Relaxed point defects in Ag2In2Te3Se (C2)

Each is one defect in a periodic cell, named by the atoms that it adds and removes. Nearby atoms may have rearranged, and its site needn't be the most stable one. Unless it was free, the lattice is the bulk crystal's, which may come from another functional.

One interstitial B atom (Ag12BIn12Se6Te18, charge -1), loosely relaxed in r2SCAN+rVV10:
49
Lattice="-4.1365 9.6181 -5.7069 4.1365 9.6181 5.7069 5.6998 0 -11.3755" pbc="T T T"
Te 2.938 7.923 -12.909
Ag 0.905 9.485 -11.976
Te 5.631 10.888 -11.344
Ag 3.749 12.803 -10.827
Ag 3.795 6.362 -10.74
Te 1.577 11.2 -9.956
Te 1.477 4.909 -9.93
B 4.509 2.011 -9.821
In 6.497 3.025 -9.637
In 6.362 15.851 -9.282
Se 4.211 7.934 -8.68
Se 4.326 14.304 -8.66
In 6.155 9.977 -8.554
Se 3.688 1.326 -8.178
In 2.306 15.83 -7.954
In 2.202 9.335 -7.938
In 1.738 3.112 -7.805
Te 6.973 4.578 -7.294
Te 0.091 14.386 -7.118
Te -0.076 7.978 -7.048
Ag 4.848 6.281 -6.778
Ag -2.194 9.74 -6.516
Ag 4.931 13.047 -6.451
Te 7.48 11.672 -5.981
Te 3.096 11.06 -5.875
Te 2.78 17.566 -5.772
Te 2.807 4.667 -5.74
Ag 1.135 12.823 -5.071
Ag 0.683 6.277 -4.969
Ag 7.877 9.26 -4.617
Te 5.593 7.732 -4.451
Te -1.029 11.18 -4.482
In 3.511 9.441 -3.634
In 3.457 3.053 -3.519
In 3.35 16.006 -3.509
Se 1.442 7.95 -3.057
Se 1.372 1.58 -2.93
Se 1.368 14.404 -2.945
In -0.754 15.868 -2.378
In -0.55 9.517 -2.293
In -0.429 3.27 -2.008
Te 3.763 11.105 -1.399
Ag 2.495 6.917 -0.872
Ag 1.595 12.869 -0.827
Te 0.429 5.13 -0.147
Te 0.046 17.427 -0.119
Ag 4.812 9.614 0.713
Te 2.745 14.15 1.382
Te 2.615 8.192 1.555

One interstitial B atom (Ag12BIn12Se6Te18, atomic moments summing to 0.6 μB), loosely relaxed in r2SCAN+rVV10:
49
Lattice="-4.1365 9.6181 -5.7069 4.1365 9.6181 5.7069 5.6998 0 -11.3755" pbc="T T T"
Te 2.913 7.956 -12.823
Ag 0.839 9.589 -12.098
Te 5.651 11.063 -11.29
Ag 3.753 6.397 -10.654
Ag 3.652 12.876 -10.738
B 4.409 1.873 -9.987
Te 1.487 4.896 -9.964
Te 1.542 11.202 -10.003
In 6.394 2.957 -9.688
In 6.364 15.888 -9.226
In 6.294 9.686 -8.827
Se 4.243 7.971 -8.593
Se 4.323 14.35 -8.621
Se 3.582 1.268 -8.326
In 2.209 9.438 -7.92
In 2.282 15.838 -7.898
In 1.734 3.142 -7.819
Te 6.942 4.519 -7.327
Te -0.011 7.989 -7.055
Te 0.071 14.372 -7.081
Ag 4.877 6.24 -6.737
Ag -2.116 9.737 -6.503
Ag 4.988 13.005 -6.482
Te 7.426 11.521 -6.246
Te 3.07 11.117 -5.832
Te 2.801 17.594 -5.753
Te 2.789 4.683 -5.746
Ag 1.059 12.812 -5.018
Ag 0.72 6.348 -4.931
Ag 7.821 9.179 -4.697
Te 5.547 7.685 -4.425
Te -1.069 11.157 -4.39
In 3.513 9.455 -3.623
In 3.473 3.096 -3.522
In 3.39 16.025 -3.511
Se 1.427 8.006 -2.992
Se 1.416 1.618 -2.871
Se 1.399 14.424 -2.942
In -0.742 15.804 -2.282
In -0.571 9.525 -2.182
In -0.43 3.297 -2.063
Te 3.825 11.082 -1.371
Ag 2.4 6.824 -0.885
Ag 1.772 12.911 -0.849
Te 0.339 5.114 -0.119
Te 0.084 17.44 -0.105
Ag 4.909 9.697 0.772
Te 2.769 14.24 1.376
Te 2.77 8.111 1.526

One interstitial B atom (Ag12BIn12Se6Te18, charge +2, atomic moments summing to 0.6 μB), loosely relaxed in r2SCAN+rVV10:
49
Lattice="-4.1365 9.6181 -5.7069 4.1365 9.6181 5.7069 5.6998 0 -11.3755" pbc="T T T"
Te 2.828 7.938 -13.108
Ag 1.027 9.942 -12.234
Te 5.645 17.526 -11.408
Te 5.441 4.917 -11.303
B 1.445 7.894 -11.306
Te 5.72 11.201 -11.243
Ag 3.14 6.587 -10.633
Ag 3.595 12.861 -10.642
Te 1.505 11.22 -9.892
In 6.195 15.634 -9.459
In 6.304 3.21 -9.242
In 6.427 9.425 -9.175
Se 4.319 1.632 -8.557
Se 4.316 7.953 -8.62
Se 4.265 14.219 -8.494
In 2.275 9.415 -7.883
In 2.298 15.835 -7.915
In 2.288 3.054 -7.73
Te 6.995 4.783 -7.064
Te 0.052 7.942 -7.037
Te 7.063 11.091 -7.022
Te 0.058 14.446 -6.978
Ag 4.868 6.475 -6.526
Ag -2.1 9.551 -6.448
Ag 4.889 12.671 -6.443
Te 2.807 11.052 -5.661
Te 3.342 17.365 -5.657
Te 2.849 4.794 -5.623
Ag 0.791 12.791 -4.898
Ag 0.813 6.512 -4.816
Ag 7.78 9.615 -4.799
Te -1.256 4.724 -4.325
Te 5.683 7.905 -4.29
Te -1.397 11.181 -4.33
Te 5.591 14.175 -4.228
In 3.49 9.426 -3.488
In 3.461 3.188 -3.421
In 3.479 15.716 -3.266
Se 1.385 8.019 -2.753
Se 1.377 14.287 -2.794
Se 1.456 1.699 -2.629
In -0.631 15.874 -2.209
In -0.671 3.152 -2.083
In -0.477 9.732 -2.135
Te 4.26 11.061 -1.344
Ag 1.927 6.372 -0.755
Ag 2.147 12.751 -0.769
Ag 4.707 9.961 1.1
Te 2.933 7.913 1.329

One interstitial Mg atom (Ag12In12MgSe6Te18, charge +2), relaxed in r2SCAN+rVV10:
49
Lattice="-4.1365 9.6181 -5.7069 4.1365 9.6181 5.7069 5.6998 0 -11.3755" pbc="T T T"
Te 2.883 7.942 -12.767
Te 2.869 14.354 -12.798
Ag 0.783 9.639 -12.225
Te 5.677 4.758 -11.362
Te 5.636 11.142 -11.401
Ag 3.608 6.431 -10.574
Ag 3.665 12.925 -10.584
Te 1.511 11.245 -10.097
In 6.45 9.566 -9.257
In 6.335 3.069 -9.23
In 6.36 15.913 -9.216
Se 4.305 1.52 -8.592
Se 4.228 8.1 -8.523
Se 4.297 14.437 -8.543
In 2.204 2.855 -7.877
In 2.245 9.775 -7.881
In 2.223 15.901 -7.921
Mg 2.326 6.398 -7.831
Te 0.076 8.01 -7.184
Te 7.052 11.149 -7.049
Ag 4.915 12.806 -6.611
Ag 4.893 6.415 -6.505
Ag -2.155 9.717 -6.482
Te 2.831 17.6 -5.762
Te 2.88 4.592 -5.716
Te 2.86 11.246 -5.615
Ag 0.838 6.394 -5.027
Ag 7.803 9.578 -4.906
Ag 0.765 12.907 -4.871
Te 5.652 7.943 -4.341
Te -1.297 11.157 -4.318
Te 5.609 14.329 -4.24
In 3.3 15.922 -3.613
In 3.449 9.439 -3.528
In 3.495 3.025 -3.33
Se 1.396 1.572 -2.868
Se 1.389 7.947 -2.944
Se 1.388 14.389 -2.797
In -0.625 3.124 -2.176
In -0.624 9.457 -2.204
In -0.657 15.913 -2.177
Te 4.082 11.104 -1.374
Te 4.152 4.812 -1.336
Ag 1.972 6.466 -0.863
Ag 2.006 12.828 -0.748
Te 0.033 17.551 -0.024
Ag 4.907 9.625 0.807
Te 2.814 7.906 1.346
Te 2.842 14.367 1.366

One interstitial Mg atom (Ag12In12MgSe6Te18), relaxed in r2SCAN+rVV10:
49
Lattice="-4.1365 9.6181 -5.7069 4.1365 9.6181 5.7069 5.6998 0 -11.3755" pbc="T T T"
Te 2.956 14.042 -13.042
Te 2.858 8 -12.792
Ag 0.776 9.785 -12.308
Te 5.656 17.559 -11.416
Te 5.452 11.149 -11.325
In 6.038 1.702 -10.591
Ag 3.685 6.463 -10.626
Ag 3.457 13.049 -10.511
Te 1.509 11.156 -9.995
Te 1.543 4.73 -9.876
In 6.275 9.492 -9.24
In 6.304 15.95 -9.221
Mg 4.671 4.354 -8.8
Se 4.303 7.911 -8.471
Se 4.269 14.472 -8.484
Se 3.974 1.863 -8.406
In 2.269 9.493 -7.867
In 2.207 15.955 -7.832
In 1.792 3.017 -7.596
Te 0.107 7.927 -7.077
Te 6.989 11.143 -7.09
Te 0.082 14.35 -7.028
Ag 5.1 6.153 -6.512
Ag -1.96 9.611 -6.458
Ag 5.015 12.956 -6.477
Te 3.024 11.144 -5.738
Te 2.871 17.674 -5.713
Te 2.799 4.787 -5.636
Ag 1.107 12.941 -4.883
Ag 0.719 6.438 -4.82
Ag 7.708 9.713 -4.771
Te 5.663 7.88 -4.353
Te -0.928 11.17 -4.329
In 3.447 9.415 -3.58
In 3.488 16.004 -3.55
In 3.48 3.096 -3.471
Se 1.412 1.654 -2.758
Se 1.446 7.923 -2.804
Se 1.467 14.503 -2.826
In -0.714 3.16 -2.198
In -0.582 9.49 -2.208
In -0.725 15.856 -2.172
Te 3.828 11.004 -1.283
Ag 1.776 12.829 -0.802
Ag 2.16 6.485 -0.739
Te 0.084 4.773 -0.018
Ag 4.964 9.698 0.919
Te 2.737 14.351 1.313
Te 2.823 7.996 1.445

One interstitial Mg atom (Ag24In24MgSe12Te36, charge +1, atomic moments summing to 0.7 μB), relaxed in r2SCAN+rVV10:
97
Lattice="-1.2866 9.6181 -11.3946 13.9728 -6.412 0.0384 -8.273 -6.412 -11.4138" pbc="T T T"
Se -3.957 1.527 -19.938
Se 2.819 -1.368 -19.751
In -6.007 3.036 -19.291
In 0.535 -0.218 -19.083
Te 5.703 -4.838 -18.509
Te -1.522 -1.848 -18.361
Ag 3.623 -3.14 -17.916
Ag -3.516 0.006 -17.845
Te 1.568 -4.85 -17.087
Te -5.558 -1.695 -17.074
Te 1.535 1.547 -17.11
Te -5.515 4.732 -17.095
Ag -7.56 0.088 -16.318
Ag -0.495 -3.263 -16.187
Ag 6.393 0.093 -16.242
Ag -0.526 3.223 -16.25
Te 4.296 -8.047 -15.814
Te -2.666 -4.925 -15.705
Te 4.355 -1.695 -15.678
Te -2.632 1.52 -15.713
In 2.14 -6.525 -14.905
In -4.846 -3.36 -14.931
In 2.192 -0.117 -14.909
In -4.814 3.09 -14.94
Se 7.108 -4.837 -14.237
Se 0.135 -1.615 -14.247
Se 7.116 1.548 -14.191
Se 0.124 4.769 -14.225
In 4.964 -9.681 -13.688
In -1.957 -6.58 -13.562
In -1.922 -0.122 -13.559
In -1.941 6.267 -13.599
In 5.085 -3.332 -13.522
In 5.083 3.072 -13.549
Te -4.114 -1.681 -12.81
Te 2.888 1.528 -12.762
Te 2.92 -4.934 -12.73
Te 9.867 -1.7 -12.733
Ag 0.784 -9.6 -12.187
Ag -6.139 -6.376 -12.157
Ag 7.785 -6.365 -12.2
Ag 0.838 -3.188 -12.241
Ag 0.764 3.194 -12.204
Ag 7.792 0.013 -12.133
Te 5.78 -8.185 -11.406
Te -1.222 -4.9 -11.434
Te 5.702 -1.665 -11.351
Te -1.286 1.514 -11.373
Te 5.691 4.754 -11.38
Te -1.301 7.926 -11.404
Ag 3.704 -6.484 -10.565
Ag -3.11 -3.05 -10.645
Ag 3.602 -0.033 -10.588
Ag -3.346 3.189 -10.581
Ag 3.611 6.4 -10.552
In 6.027 -11.043 -10.506
Ag 10.665 3.33 -10.457
Te 8.488 -4.887 -9.991
Te -5.169 -4.841 -10.003
Te 1.505 -1.726 -9.998
Te 8.552 1.582 -9.977
Te 1.5 4.713 -10.008
Te 1.513 -8.138 -9.924
In -0.679 -6.513 -9.21
In 6.306 -3.356 -9.19
In -0.669 -0.152 -9.19
In 6.274 3.031 -9.248
In -0.684 6.259 -9.226
Mg 4.697 -8.416 -8.666
Se 4.239 1.533 -8.558
Se 4.299 -4.929 -8.472
Se -2.736 -1.604 -8.505
Se 11.228 -1.631 -8.526
In 2.22 -3.387 -7.858
In 2.212 3.057 -7.869
In 9.127 -6.543 -7.829
In 9.198 -0.119 -7.835
Te 7.12 -8.367 -7.293
Te 0.002 -4.881 -7.053
Te 7.019 -1.683 -7.055
Te 0.043 1.504 -7.052
Ag 5.14 -6.625 -6.462
Ag 11.868 -3.255 -6.543
Ag -2.159 -3.232 -6.491
Ag 4.896 -0.007 -6.506
Te 9.798 -4.884 -5.667
Te 2.831 -1.69 -5.699
Ag 7.753 -3.196 -4.842
Ag 0.788 0.004 -4.834
Te 5.657 -4.939 -4.332
Te -1.347 -1.682 -4.334
In 10.426 -6.564 -3.509
In 3.464 -3.378 -3.55
Se 8.39 -1.638 -2.808
Se 1.36 1.588 -2.789
Te 11.14 -4.892 -1.369
Te 4.15 -1.741 -1.381

One interstitial N atom (Ag12In12NSe6Te18, charge -3), loosely relaxed in r2SCAN+rVV10:
49
Lattice="-4.1365 9.6181 -5.7069 4.1365 9.6181 5.7069 5.6998 0 -11.3755" pbc="T T T"
Te 3.136 7.528 -12.626
Ag 1.006 9.02 -11.78
Ag 3.69 12.715 -10.805
Ag 3.925 5.739 -10.418
N 3.846 3.445 -10.052
Te 1.537 11.08 -9.969
In 5.853 2.916 -9.295
In 6.357 15.865 -9.234
Se 4.208 7.933 -8.717
Se 4.287 14.324 -8.692
In 6.195 9.945 -8.484
In 2.538 2.922 -8.331
Se 4.429 1.001 -8.034
In 2.278 15.855 -7.967
In 2.151 9.267 -7.907
Te 6.788 4.624 -7.16
Te -0.197 7.971 -7.068
Ag 4.702 6.421 -6.631
Ag -2.285 9.749 -6.522
Ag 4.831 13.012 -6.458
Te 7.379 11.85 -5.982
Te 2.738 4.571 -5.918
Te 2.826 11.118 -5.855
Te 2.619 17.556 -5.73
Ag 0.708 6.291 -5.035
Ag 0.645 12.689 -5.049
Ag 7.872 9.458 -4.594
Te 5.587 7.878 -4.41
Te -1.547 11.133 -4.263
Te 5.284 14.608 -4.219
In 3.443 3.058 -3.656
In 3.456 9.535 -3.618
In 3.051 15.93 -3.477
Se 1.376 8.037 -3.082
Se 1.363 1.578 -2.976
Se 1.116 14.283 -2.907
In -0.913 15.834 -2.32
In -0.712 9.458 -2.169
In -0.412 3.295 -2.004
Te 4.239 11.287 -1.629
Te 4.184 4.766 -1.505
Ag 2.435 6.972 -0.953
Ag 1.945 12.739 -0.914
Te 0.742 4.905 -0.086
Te -0.066 17.422 -0.092
Te 0.058 10.968 0.037
Ag 4.7 9.738 0.61
Te 2.765 14.183 1.368
Te 2.597 8.183 1.537

One interstitial N atom (Ag12In12NSe6Te18, charge -1), loosely relaxed in r2SCAN+rVV10:
49
Lattice="-4.1365 9.6181 -5.7069 4.1365 9.6181 5.7069 5.6998 0 -11.3755" pbc="T T T"
Te 2.826 14.106 -12.979
Te 2.734 8.07 -12.907
Ag 0.58 9.593 -12.031
Te 5.689 11.094 -11.36
Te 5.63 17.44 -11.423
N 5.25 3.589 -11.2
Te 5.891 5.548 -10.984
Ag 3.462 6.698 -10.661
Ag 3.603 12.823 -10.68
Te 1.52 11.118 -9.959
In 6.151 2.765 -9.475
In 6.287 9.411 -9.189
In 6.361 15.837 -9.233
Se 4.284 14.35 -8.611
Se 4.147 1.382 -8.465
Se 4.173 8.029 -8.471
In 2.235 3.061 -7.93
In 2.229 15.833 -7.912
In 2.179 9.533 -7.75
Te 0.052 7.836 -7.075
Te 0.077 14.274 -7.065
Te 6.96 11.009 -7.024
Ag 4.956 6.276 -6.64
Ag 4.926 12.828 -6.558
Ag -2.105 9.472 -6.532
Te 2.848 4.677 -5.712
Te 2.804 11.275 -5.659
Te 2.73 17.445 -5.661
Ag 0.771 6.329 -4.858
Ag 7.699 9.48 -4.826
Ag 0.718 12.894 -4.718
Te 5.557 7.805 -4.361
Te -1.302 11.046 -4.385
Te 5.737 14.355 -4.379
Te -1.237 4.614 -4.018
In 3.497 9.537 -3.581
In 3.454 3.036 -3.514
In 3.497 15.795 -3.522
Se 1.447 8.048 -2.954
Se 1.448 1.534 -2.788
Se 1.442 14.362 -2.688
In -0.74 15.798 -2.251
In -0.624 9.457 -2.181
In -0.582 2.931 -1.807
Te 4.164 11.169 -1.408
Ag 2.275 6.516 -1.02
Ag 2.081 12.833 -0.573
Ag 4.952 9.73 0.809
Te 2.86 7.99 1.373

One interstitial N atom (Ag12In12NSe6Te18, charge +1), loosely relaxed in r2SCAN+rVV10:
49
Lattice="-4.1365 9.6181 -5.7069 4.1365 9.6181 5.7069 5.6998 0 -11.3755" pbc="T T T"
Te 2.876 14.361 -12.719
Te 2.819 7.95 -12.647
Ag 0.712 9.66 -12.44
Te 5.636 11.195 -11.304
Ag 3.611 6.388 -10.476
Ag 3.537 12.825 -10.497
Te 1.44 11.093 -10.048
Te 1.634 4.57 -9.814
In 6.454 3.294 -9.303
In 6.347 9.488 -9.193
Se 4.699 1.23 -9.068
In 6.26 15.899 -9.125
Se 4.303 7.994 -8.508
Se 4.23 14.385 -8.48
N 3.385 1.245 -7.857
In 2.234 9.475 -7.88
In 2.207 15.898 -7.789
In 2.101 2.962 -7.529
Te 0.078 7.913 -7.048
Te 7.01 11.191 -7.049
Te 0.032 14.342 -6.997
Ag 4.909 6.464 -6.457
Ag -2.01 9.645 -6.54
Ag 4.92 12.918 -6.403
Te 2.891 11.145 -5.72
Te 2.852 4.795 -5.582
Te 2.922 17.544 -5.627
Ag 7.713 9.262 -5.266
Ag 0.84 12.772 -4.872
Ag 0.755 6.43 -4.811
Te -1.318 11.14 -4.32
Te 5.588 7.921 -4.209
In 3.484 3.1 -3.454
In 3.436 9.556 -3.475
In 3.587 15.833 -3.469
Se 1.469 14.372 -2.891
Se 1.432 1.588 -2.824
Se 1.353 8.07 -2.84
In -0.607 3.084 -2.166
In -0.598 15.828 -2.199
In -0.682 9.552 -2.103
Te 3.964 11.107 -1.225
Ag 2.129 6.544 -0.866
Ag 1.944 12.933 -0.759
Te 0.026 4.881 -0.094
Te 0.143 17.451 -0.051
Ag 4.987 9.598 0.874
Te 2.836 7.929 1.425
Te 2.76 14.384 1.451

One interstitial N atom (Ag12In12NSe6Te18, charge -2, atomic moments summing to 0.7 μB), loosely relaxed in r2SCAN+rVV10:
49
Lattice="-4.1365 9.6181 -5.7069 4.1365 9.6181 5.7069 5.6998 0 -11.3755" pbc="T T T"
Te 3.133 14.507 -12.94
Te 2.946 7.93 -12.726
Ag 0.925 9.795 -12.309
Te 5.609 11.223 -11.472
Te 5.568 4.798 -11.386
Te 5.457 17.56 -11.174
Ag 3.533 12.954 -10.714
Ag 3.48 6.409 -10.448
Te 1.528 11.176 -9.953
In 6.269 9.566 -9.302
In 6.405 3.174 -9.237
In 6.268 15.89 -9.14
Se 4.275 1.767 -8.533
Se 4.276 8.055 -8.533
Se 4.274 14.288 -8.535
In 2.281 15.89 -7.926
In 2.147 3.174 -7.828
In 2.282 9.565 -7.764
Te 7.02 11.176 -7.111
Te 0.098 14.363 -7.031
Te 0.278 7.897 -6.908
Ag -2.199 9.154 -6.795
Ag 5.071 6.407 -6.619
Ag 5.014 12.955 -6.355
Te 3.098 17.557 -5.892
Te 2.983 4.796 -5.677
Te 2.94 11.223 -5.593
Ag 0.632 12.626 -4.873
Ag 7.626 9.794 -4.758
Ag 0.873 6.302 -4.721
Te -1.537 10.962 -4.548
Te 5.604 7.93 -4.34
Te 5.42 14.507 -4.127
In 3.47 3.131 -3.481
In 3.519 9.546 -3.41
In 3.054 16.148 -3.36
Se 1.422 1.669 -2.845
Se 1.426 8.071 -2.843
Se 1.426 14.085 -2.843
N 1.429 17.511 -2.848
In -0.669 9.545 -2.28
In -0.196 16.153 -2.329
In -0.622 3.133 -2.206
Te 4.39 10.961 -1.141
Ag 1.979 6.304 -0.963
Ag 2.219 12.623 -0.814
Ag 5.056 9.153 1.102
Te 2.577 7.9 1.221
Te 2.752 14.363 1.342

One interstitial N atom (Ag12In12NSe6Te18, atomic moments summing to 0.7 μB), loosely relaxed in r2SCAN+rVV10:
49
Lattice="-4.1365 9.6181 -5.7069 4.1365 9.6181 5.7069 5.6998 0 -11.3755" pbc="T T T"
Te 2.809 14.148 -12.986
Te 2.832 7.971 -12.813
Ag 0.671 9.557 -12.095
Te 5.689 11.13 -11.364
Te 5.66 17.423 -11.398
N 5.557 3.659 -11.285
Te 5.814 5.626 -11.072
Ag 3.591 12.837 -10.685
Ag 3.333 6.717 -10.419
Te 1.517 11.111 -9.988
In 6.144 2.789 -9.412
In 6.322 9.479 -9.186
In 6.34 15.818 -9.194
Se 4.234 14.358 -8.608
Se 4.149 1.382 -8.493
Se 4.24 8.079 -8.388
In 2.214 3.021 -7.864
In 2.173 15.828 -7.881
In 2.159 9.539 -7.771
Te 0.055 7.832 -7.076
Te -0.021 14.283 -7.059
Te 7.014 11.052 -6.995
Ag 4.94 6.275 -6.575
Ag 4.943 12.837 -6.586
Ag -2.098 9.464 -6.528
Te 2.848 4.663 -5.689
Te 2.817 11.285 -5.692
Te 2.776 17.455 -5.674
Ag 0.763 6.299 -4.882
Ag 7.719 9.453 -4.848
Ag 0.705 12.865 -4.769
Te -1.352 11.05 -4.381
Te 5.564 7.818 -4.337
Te 5.692 14.292 -4.33
Te -1.249 4.616 -4.028
In 3.511 9.569 -3.598
In 3.445 3 -3.511
In 3.471 15.807 -3.516
Se 1.416 8.113 -3.052
Se 1.444 1.462 -2.824
Se 1.434 14.337 -2.728
In -0.633 9.49 -2.176
In -0.707 15.79 -2.222
In -0.521 2.916 -1.873
Te 4.141 11.137 -1.377
Ag 2.213 6.603 -1.125
Ag 2.089 12.86 -0.603
Ag 4.916 9.621 0.795
Te 2.806 7.919 1.362

One interstitial P atom (Ag12In12PSe6Te18, charge -3), relaxed in r2SCAN+rVV10:
49
Lattice="-4.1365 9.6181 -5.7069 4.1365 9.6181 5.7069 5.6998 0 -11.3755" pbc="T T T"
Te 3.029 7.793 -12.818
Ag 0.911 9.215 -11.774
Te 5.643 11.138 -11.413
Ag 4.16 6.524 -10.65
Ag 3.628 12.913 -10.533
P 2.772 3.765 -9.93
Te 1.569 11.129 -9.919
In 5.375 3.218 -9.263
In 6.323 15.859 -9.284
In 6.431 9.568 -9.219
Te 1.846 5.928 -9.032
Se 4.403 8.147 -8.483
Se 4.345 14.373 -8.436
Se 4.392 0.944 -8.259
In 2.297 16.002 -7.916
In 2.293 2.507 -7.834
In 2.105 9.384 -7.75
Te -0.194 7.943 -7.316
Te 0.142 14.353 -7.171
Te 6.803 4.582 -7.136
Te 7.151 11.192 -7.075
Ag 4.709 6.282 -6.557
Ag -2.024 9.676 -6.299
Ag 5.118 12.908 -6.079
Te 2.635 4.554 -5.781
Te 2.826 11.178 -5.72
Te 2.809 17.365 -5.56
Ag 0.676 6.567 -5.118
Ag 7.767 9.565 -4.869
Ag 0.584 12.738 -4.892
In 3.521 14.66 -4.571
Te 5.569 7.883 -4.426
Te -1.733 11.37 -4.219
In 3.451 3.069 -3.585
In 3.41 9.464 -3.598
Se 1.303 8.044 -2.994
Se 1.323 14.324 -2.891
Se 1.445 1.547 -2.789
In -0.744 9.617 -2.338
In -0.532 3.175 -2.223
In -0.757 15.682 -2.195
Te 4.043 10.961 -1.322
Ag 2.347 6.676 -1.037
Ag 1.982 12.805 -0.893
Te 0.421 4.81 -0.18
Te -0.047 17.468 -0.095
Ag 5.001 9.574 0.911
Te 2.822 14.329 1.28
Te 2.829 7.889 1.417

One interstitial P atom (Ag12In12PSe6Te18, charge -1), loosely relaxed in r2SCAN+rVV10:
49
Lattice="-4.1365 9.6181 -5.7069 4.1365 9.6181 5.7069 5.6998 0 -11.3755" pbc="T T T"
Te 2.837 7.92 -12.668
Te 3.017 14.398 -12.637
Ag 0.754 9.719 -12.261
Te 5.533 11.124 -11.264
Te 5.591 17.704 -11.219
Ag 3.706 6.314 -10.553
Ag 3.521 12.84 -10.372
Te 1.433 11.103 -9.95
Se 4.579 2.491 -9.832
Te 1.586 4.632 -9.823
In 6.844 3.449 -9.329
In 6.335 15.941 -9.168
In 6.272 9.467 -9.137
Se 4.19 7.975 -8.534
P 3.652 0.967 -8.416
Se 4.293 14.443 -8.446
In 2.177 9.497 -7.772
In 2.215 15.895 -7.757
In 1.999 2.685 -7.726
Te -0.026 7.951 -7.017
Te 0.108 14.244 -6.958
Te 7.053 10.971 -6.943
Ag 4.752 6.136 -6.761
Ag 5.14 12.914 -6.473
Ag -2.133 9.703 -6.375
Te 2.708 4.566 -5.725
Te 3.058 11.163 -5.697
Te 2.851 17.569 -5.603
Ag 0.701 6.305 -4.9
Ag 1.076 12.833 -4.762
Ag 7.246 9.212 -4.66
Te 5.204 7.48 -4.306
Te -1.073 11.16 -4.271
In 3.417 3.091 -3.459
In 3.416 9.465 -3.493
In 3.56 15.865 -3.481
Se 1.306 8.012 -2.951
Se 1.385 1.574 -2.763
Se 1.446 14.474 -2.738
In -0.688 9.472 -2.082
In -0.542 16.035 -2.039
In -0.631 3.053 -1.912
Te 3.788 11.018 -1.226
Ag 2.388 6.642 -1.038
Ag 1.813 12.896 -0.67
Te 0.281 5.067 -0.174
Ag 4.882 9.604 0.915
Te 2.757 7.892 1.445
Te 2.746 14.257 1.534

One interstitial P atom (Ag12In12PSe6Te18, charge +1), loosely relaxed in r2SCAN+rVV10:
49
Lattice="-4.1365 9.6181 -5.7069 4.1365 9.6181 5.7069 5.6998 0 -11.3755" pbc="T T T"
Te 2.883 7.966 -12.801
Ag 0.909 9.851 -12.389
Te 5.627 11.121 -11.377
Te 5.616 4.903 -11.346
Ag 3.577 12.83 -10.591
Ag 3.525 6.558 -10.512
Te 1.457 11.155 -10.002
In 6.29 3.157 -9.265
In 6.421 9.522 -9.227
In 6.298 15.929 -9.225
P -1.456 8.418 -8.798
Se 4.214 1.682 -8.66
Se 4.29 14.377 -8.583
Se 4.347 8.077 -8.528
In 2.175 3.135 -7.876
In 2.234 15.843 -7.877
In 2.417 9.698 -7.828
Te 6.953 4.729 -7.058
Te 0.387 7.92 -7.052
Te 7.018 11.194 -7.061
Ag -1.938 9.55 -6.587
Ag 4.894 6.492 -6.511
Ag 5.012 13.007 -6.464
Te 3.149 17.58 -5.828
Te 2.87 4.768 -5.703
Te 2.985 11.274 -5.607
Ag 0.695 12.674 -5.032
Ag 7.813 9.621 -4.94
Ag 0.82 6.328 -4.717
Te -1.446 11.082 -4.369
Te 5.724 7.928 -4.296
Te 5.514 14.512 -4.202
In 3.441 3.128 -3.502
In 3.556 9.5 -3.509
In 3.024 15.549 -3.487
Se 1.466 8.044 -2.864
Se 1.356 1.692 -2.799
Se 1.11 14.026 -2.776
In -0.617 9.489 -2.21
In -0.686 15.855 -2.174
In -0.682 3.205 -2.113
Te 4.141 4.768 -1.354
Te 4.233 11.105 -1.317
Ag 2.043 6.5 -0.785
Ag 2.08 12.685 -0.699
Te 0.046 17.564 -0.066
Ag 5.143 9.58 0.807
Te 2.929 7.966 1.391
Te 2.766 14.36 1.364

One interstitial P atom (Ag12In12PSe6Te18, charge -2, atomic moments summing to 0.6 μB), loosely relaxed in r2SCAN+rVV10:
49
Lattice="-4.1365 9.6181 -5.7069 4.1365 9.6181 5.7069 5.6998 0 -11.3755" pbc="T T T"
Te 3.052 14.472 -12.87
Te 2.94 7.959 -12.676
Ag 0.843 9.741 -12.29
Te 5.632 11.238 -11.454
Te 5.581 4.83 -11.361
Te 5.496 17.475 -11.076
Ag 3.502 12.855 -10.697
Ag 3.524 6.462 -10.419
Te 1.468 11.143 -9.96
In 6.296 9.573 -9.308
In 6.361 3.184 -9.233
In 6.234 15.851 -9.018
Se 4.275 1.744 -8.531
Se 4.277 8.113 -8.532
Se 4.276 14.177 -8.533
In 2.32 15.852 -8.049
In 2.188 3.184 -7.833
In 2.259 9.575 -7.758
Te 7.085 11.142 -7.106
Te 0.108 14.405 -7.098
Te 0.337 7.851 -6.891
Ag 5.026 6.46 -6.645
Ag -2.085 9.253 -6.492
Ag 5.05 12.855 -6.369
Te 3.051 17.474 -5.985
Te 2.967 4.831 -5.705
Te 2.92 11.238 -5.61
Ag 0.65 12.706 -4.968
Ag 7.706 9.745 -4.772
Ag 0.867 6.308 -4.676
Te -1.48 11.046 -4.453
Te 5.611 7.96 -4.39
Te 5.498 14.472 -4.196
In 3.45 3.167 -3.513
In 3.511 9.54 -3.467
In 3.167 15.985 -3.419
Se 1.427 1.729 -2.845
Se 1.425 8.099 -2.844
Se 1.424 14.009 -2.846
P 1.425 17.714 -2.842
In -0.318 15.985 -2.269
In -0.597 3.167 -2.179
In -0.66 9.542 -2.223
Te 4.332 11.044 -1.236
Ag 1.984 6.303 -1.017
Ag 2.201 12.706 -0.726
Ag 4.936 9.258 0.809
Te 2.517 7.847 1.197
Te 2.746 14.405 1.404
